Relaxed point defects in Cu2HgSiSe4 (Pmn21)

Each is one defect in a periodic cell, named by the atoms that it adds and removes. Nearby atoms may have rearranged, and its site needn't be the most stable one. Unless it was free, the lattice is the bulk crystal's, which may come from another functional.

Si in place of one Cu atom (Cu11Hg6Se24Si7, charge +2, atomic moments summing to 0.6 μB), relaxed in r2SCAN:
48
Lattice="0 6.8095 -6.5886 8.035 0 -6.5886 -8.035 -6.8095 -6.5886" pbc="T T T"
Se 1.827 1.196 -17.419
Se 0.047 -2.386 -17.042
Cu -1.996 -1.261 -16.49
Se -0.037 1.986 -14.257
Se 2.19 -1.042 -14.158
Se 0.076 -4.819 -14.148
Se -2.231 -1.095 -14.11
Se 4.027 2.35 -13.774
Si -3.994 -2.262 -13.2
Cu -2.073 1.155 -13.228
Cu 1.977 1.19 -13.248
Si 3.979 4.605 -13.216
Hg 0.007 -2.177 -13.083
Se 3.956 -1.902 -10.963
Se -4.008 -1.948 -10.931
Se 3.998 4.844 -10.935
Se -1.825 -5.793 -10.757
Se -1.781 1.074 -10.84
Se 1.834 1.124 -10.847
Se -0.009 -2.323 -10.462
Se -0.003 4.461 -10.481
Hg -4.017 -4.44 -10.009
Cu -6.024 -1.093 -9.99
Si 0.028 2.212 -9.958
Si -0.077 -4.564 -9.944
Cu -2.004 -1.125 -9.872
Cu 1.979 -1.096 -9.895
Hg 3.996 2.399 -9.858
Cu 1.994 5.646 -9.871
Hg -3.69 2.57 -9.785
Se 0.06 1.876 -7.68
Se 2.18 -1.117 -7.502
Se 5.801 -1.096 -7.531
Se -2.177 -1.011 -7.492
Se 2.075 5.446 -7.486
Se -4 -4.351 -7.26
Se 4.104 2.324 -7.193
Si -5.946 -5.77 -6.655
Si -4.015 -2.076 -6.652
Cu 2.093 1.13 -6.646
Hg -0.031 -2.382 -6.545
Cu 6.086 1.093 -6.544
Cu -1.983 1.222 -6.519
Hg -0.361 4.17 -6.474
Se 1.84 1.058 -4.232
Se -1.791 1.088 -4.124
Cu -2.027 -1.198 -3.334
Si 0.064 2.169 -3.347

Si in place of one Hg atom (Cu12Hg5Se24Si7, charge +2), loosely relaxed in r2SCAN:
48
Lattice="0 6.8095 -6.5886 8.035 0 -6.5886 -8.035 -6.8095 -6.5886" pbc="T T T"
Se 1.873 1.076 -17.352
Se 0.049 -2.334 -17.171
Cu -1.941 -1.244 -16.449
Se -0.006 2.112 -14.319
Se 0.013 -4.614 -14.117
Se -1.94 -1.211 -14.01
Se 1.969 -1.219 -14.006
Se 4.016 2.352 -13.752
Cu 1.926 1.182 -13.261
Si -0.002 -2.422 -13.232
Cu -1.929 1.147 -13.214
Si 4.006 4.617 -13.223
Si -4.001 -2.254 -13.147
Se -4.007 -1.963 -10.881
Se 4.003 -1.981 -10.934
Se 4.023 4.894 -10.934
Se -1.827 -5.787 -10.758
Se 0.022 -2.374 -10.832
Se -1.789 1.083 -10.809
Se 1.829 1.124 -10.846
Se 0.023 4.466 -10.465
Si 0.013 -4.671 -10.011
Cu 1.965 -1.138 -9.968
Hg -4.023 -4.44 -9.866
Cu -1.927 -1.179 -9.947
Si 0.019 2.204 -9.942
Hg 3.987 2.437 -9.875
Cu 2.014 5.661 -9.884
Cu -6.052 -1.178 -9.84
Hg -3.931 2.385 -9.805
Se 0.006 1.947 -7.654
Se -2.308 -1.067 -7.551
Se 2.183 -1.113 -7.546
Se 5.822 -1.038 -7.528
Se 2.304 5.732 -7.493
Se -3.997 -4.513 -7.194
Se 4.024 2.355 -7.192
Hg -0.069 4.404 -6.684
Cu -6.048 -5.651 -6.574
Si -4.029 -2.292 -6.602
Cu 2.015 1.125 -6.636
Cu -2.012 1.158 -6.556
Cu 6.033 1.182 -6.554
Hg -0.052 -2.286 -6.514
Se 1.806 1.111 -4.196
Se -1.813 1.102 -4.136
Si 0.01 2.269 -3.389
Cu -2 -1.183 -3.327

Si in place of one Hg atom (Cu12Hg5Se24Si7, charge +1, atomic moments summing to 0.6 μB), relaxed in r2SCAN:
48
Lattice="0 6.8095 -6.5886 8.035 0 -6.5886 -8.035 -6.8095 -6.5886" pbc="T T T"
Se 1.865 1.085 -17.362
Se 0.026 -2.325 -17.118
Cu -1.997 -1.249 -16.428
Se 0.021 2.01 -14.288
Se -0.002 -4.605 -14.111
Se -2.168 -1.187 -14.025
Se 2.184 -1.204 -14.04
Se 4.031 2.355 -13.765
Si -0.006 -2.307 -13.286
Cu 1.994 1.118 -13.252
Si -4.088 -2.227 -13.179
Cu -1.969 1.128 -13.227
Si 4.002 4.617 -13.232
Se -4.02 -1.966 -10.903
Se 4.045 -1.98 -10.949
Se 3.996 4.869 -10.943
Se -1.822 -5.796 -10.753
Se 0.019 -2.421 -10.811
Se -1.791 1.067 -10.817
Se 1.824 1.1 -10.834
Se 0.024 4.449 -10.481
Si 0.011 -4.665 -9.985
Cu -1.92 -1.198 -9.954
Cu 1.971 -1.183 -9.999
Hg -4.018 -4.437 -9.875
Si 0.012 2.196 -9.945
Hg 3.98 2.418 -9.857
Cu 2.001 5.664 -9.872
Cu -6.035 -1.171 -9.85
Hg -3.938 2.387 -9.83
Se 0.006 1.966 -7.656
Se 2.191 -1.119 -7.566
Se -2.176 -1.07 -7.543
Se 5.819 -1.039 -7.507
Se 2.185 5.761 -7.473
Se -3.98 -4.487 -7.208
Se 3.993 2.353 -7.181
Cu -6.049 -5.585 -6.576
Si -3.933 -2.254 -6.633
Cu 1.991 1.115 -6.626
Hg -0.065 4.425 -6.639
Hg -0.001 -2.353 -6.543
Cu -1.999 1.177 -6.547
Cu 6.032 1.201 -6.547
Se 1.79 1.115 -4.186
Se -1.808 1.111 -4.133
Cu -1.98 -1.169 -3.306
Si 0.004 2.275 -3.339

One Cu vacancy (Cu23Hg12Se48Si12, charge -1), relaxed in r2SCAN:
95
Lattice="8.035 6.8095 -6.5886 -8.035 6.8095 -6.5886 0 13.619 6.5886" pbc="T T T"
Se 0.012 11.236 -10.508
Se -0.002 18.029 -10.505
Cu -1.997 12.452 -9.928
Cu 2.005 12.513 -9.917
Si 0.016 15.789 -9.924
Se -0.006 8.766 -7.645
Se -0.011 15.592 -7.623
Se -0.011 22.411 -7.643
Se 2.199 12.543 -7.506
Se -2.185 12.58 -7.512
Se -2.193 19.36 -7.501
Se 2.192 19.359 -7.51
Se 4.031 9.191 -7.202
Se -4.11 9.209 -7.139
Si -3.997 11.43 -6.667
Si 4.027 11.434 -6.658
Cu 2.016 7.985 -6.598
Cu 6.096 8.039 -6.647
Cu -2.071 8.062 -6.618
Hg -0.023 11.224 -6.591
Cu -2.05 14.828 -6.59
Cu 2.026 14.798 -6.627
Hg 0.001 18.039 -6.571
Cu -2.021 21.616 -6.593
Cu 2.008 21.621 -6.611
Hg 0.124 24.895 -6.601
Se -4.025 4.843 -4.364
Se -3.999 11.661 -4.365
Se 4.016 11.659 -4.359
Se -4.018 18.476 -4.352
Se 4.016 18.467 -4.359
Se 4.022 4.819 -4.348
Se -6.273 7.898 -4.296
Se -1.849 7.903 -4.203
Se 1.82 7.891 -4.199
Se 6.21 7.897 -4.219
Se -6.217 14.69 -4.211
Se -1.833 14.705 -4.192
Se 1.826 14.702 -4.212
Se 6.209 14.695 -4.212
Se -1.848 21.52 -4.19
Se 1.819 21.507 -4.202
Se 0 4.412 -3.905
Se 0.002 11.234 -3.918
Se -0.003 18.051 -3.908
Si -0.018 8.997 -3.357
Si 0 15.813 -3.356
Si -0.009 22.622 -3.355
Cu -1.994 5.633 -3.329
Cu 2.007 5.636 -3.327
Hg -4.149 9.18 -3.343
Hg 4.041 9.205 -3.29
Cu -6.028 12.426 -3.33
Cu -2.003 12.444 -3.308
Cu 2.004 12.447 -3.311
Cu 6.034 12.437 -3.316
Hg -4.041 16.034 -3.277
Hg 4.024 16.024 -3.279
Cu -2.006 19.259 -3.289
Cu 2.004 19.252 -3.296
Hg 4.03 22.837 -3.282
Hg -4.061 22.821 -3.173
Se 0.131 1.862 -1.077
Se -0.018 8.769 -1.061
Se 0.006 15.592 -1.064
Se -2.158 5.698 -0.909
Se 2.19 5.718 -0.911
Se -2.188 12.54 -0.908
Se 2.188 12.55 -0.911
Se 2.195 19.347 -0.901
Se -5.796 19.433 -0.893
Se -2.192 19.373 -0.894
Se 5.865 19.351 -0.887
Se -4.019 9.205 -0.653
Se 3.992 9.211 -0.622
Se -4.01 16.003 -0.62
Se 4.019 16.012 -0.621
Si -4.02 11.431 -0.069
Si 4.014 11.444 -0.058
Si -4.036 18.249 -0.082
Si 4.032 18.248 -0.054
Hg 0.022 4.261 0.003
Cu -2.05 7.961 -0.035
Cu 1.999 7.963 -0.037
Hg 0.001 11.205 0.022
Cu -2.007 14.806 -0.027
Cu 2.015 14.81 -0.016
Hg -0.027 18.037 0.029
Se -1.831 14.685 2.372
Se 1.814 14.696 2.373
Se 0.003 11.235 2.681
Si -0.002 8.997 3.239
Cu -2.007 12.44 3.301
Cu 2.007 12.446 3.317
Si -0.015 15.792 3.262

Cu in place of one Hg atom (Cu25Hg11Se48Si12, charge -1), relaxed in r2SCAN:
96
Lattice="8.035 6.8095 -6.5886 -8.035 6.8095 -6.5886 0 13.619 6.5886" pbc="T T T"
Se 0.009 18.01 -10.741
Se 0.036 11.223 -10.49
Si 0.007 15.852 -9.991
Cu -1.963 12.428 -9.898
Cu 2.04 12.461 -9.905
Se -0.01 15.58 -7.684
Se 0.002 8.781 -7.634
Se -0.005 22.39 -7.636
Se -2.235 12.542 -7.5
Se 2.24 12.543 -7.502
Se -2.191 19.337 -7.515
Se 2.187 19.333 -7.524
Se -4.021 9.193 -7.191
Se 4.019 9.199 -7.185
Cu -6.077 8.027 -6.63
Cu -2.014 7.988 -6.587
Cu 2.013 7.992 -6.58
Cu 6.057 8.022 -6.593
Hg -0.002 11.262 -6.6
Si -4.083 11.436 -6.645
Si 4.088 11.443 -6.642
Cu -2.046 14.8 -6.625
Cu 2.019 14.806 -6.643
Hg -0.002 18.002 -6.586
Cu -2.025 21.593 -6.595
Cu 2.01 21.589 -6.617
Hg -0.004 24.838 -6.568
Se -4.016 18.473 -4.357
Se 4.018 18.465 -4.356
Se -3.984 4.844 -4.339
Se 4.021 4.858 -4.33
Se -4.031 11.668 -4.344
Se 4.044 11.672 -4.341
Se -6.211 7.88 -4.221
Se -1.823 7.874 -4.181
Se 1.834 7.88 -4.177
Se 6.225 7.866 -4.2
Se -6.211 14.69 -4.181
Se -1.822 14.697 -4.215
Se 1.828 14.702 -4.221
Se 6.218 14.676 -4.186
Se -1.826 21.503 -4.194
Se 1.833 21.506 -4.202
Se 0.008 4.429 -3.902
Se 0.008 11.228 -3.916
Se 0.005 18.043 -3.915
Cu -6.105 12.405 -3.352
Si 0.003 15.805 -3.358
Si 0.004 8.992 -3.34
Hg -4.041 9.214 -3.294
Hg 4.054 9.222 -3.295
Cu -2.006 12.44 -3.317
Cu 2.012 12.446 -3.317
Cu 6.13 12.389 -3.335
Hg -4.018 16.024 -3.279
Hg 4.03 16.018 -3.276
Cu -2.003 19.246 -3.297
Cu 2.007 19.252 -3.295
Si 0.007 22.605 -3.343
Hg -4.035 22.836 -3.259
Hg 4.038 22.826 -3.252
Cu -1.992 5.636 -3.22
Cu 2.007 5.632 -3.22
Se -0.011 15.569 -1.064
Se -0.012 2.171 -0.991
Se 0.004 8.767 -1.041
Se -2.2 12.551 -0.91
Se 2.196 12.552 -0.909
Se -5.85 19.373 -0.898
Se -2.19 19.35 -0.901
Se 2.19 19.352 -0.898
Se 5.847 19.374 -0.893
Se -2.029 5.61 -0.815
Se 2.037 5.608 -0.818
Se -3.987 9.183 -0.62
Se 3.978 9.185 -0.62
Se -4.027 16.019 -0.614
Se 4.017 16.02 -0.606
Si -4.022 11.421 -0.067
Si 4.016 11.422 -0.066
Cu -0.007 4.38 0
Cu -2.002 7.898 -0.003
Cu 1.998 7.893 0.002
Hg -0.003 11.214 0.011
Cu -2.039 14.8 0.009
Cu 2.013 14.809 -0.007
Si -4.022 18.256 -0.048
Si 4.021 18.258 -0.039
Hg -0.002 17.996 0.051
Se -1.807 14.7 2.409
Se 1.811 14.711 2.404
Se 0.003 11.236 2.684
Si -0.001 8.997 3.245
Cu -2.005 12.443 3.297
Cu 2.005 12.452 3.294
Si 0.002 15.826 3.313
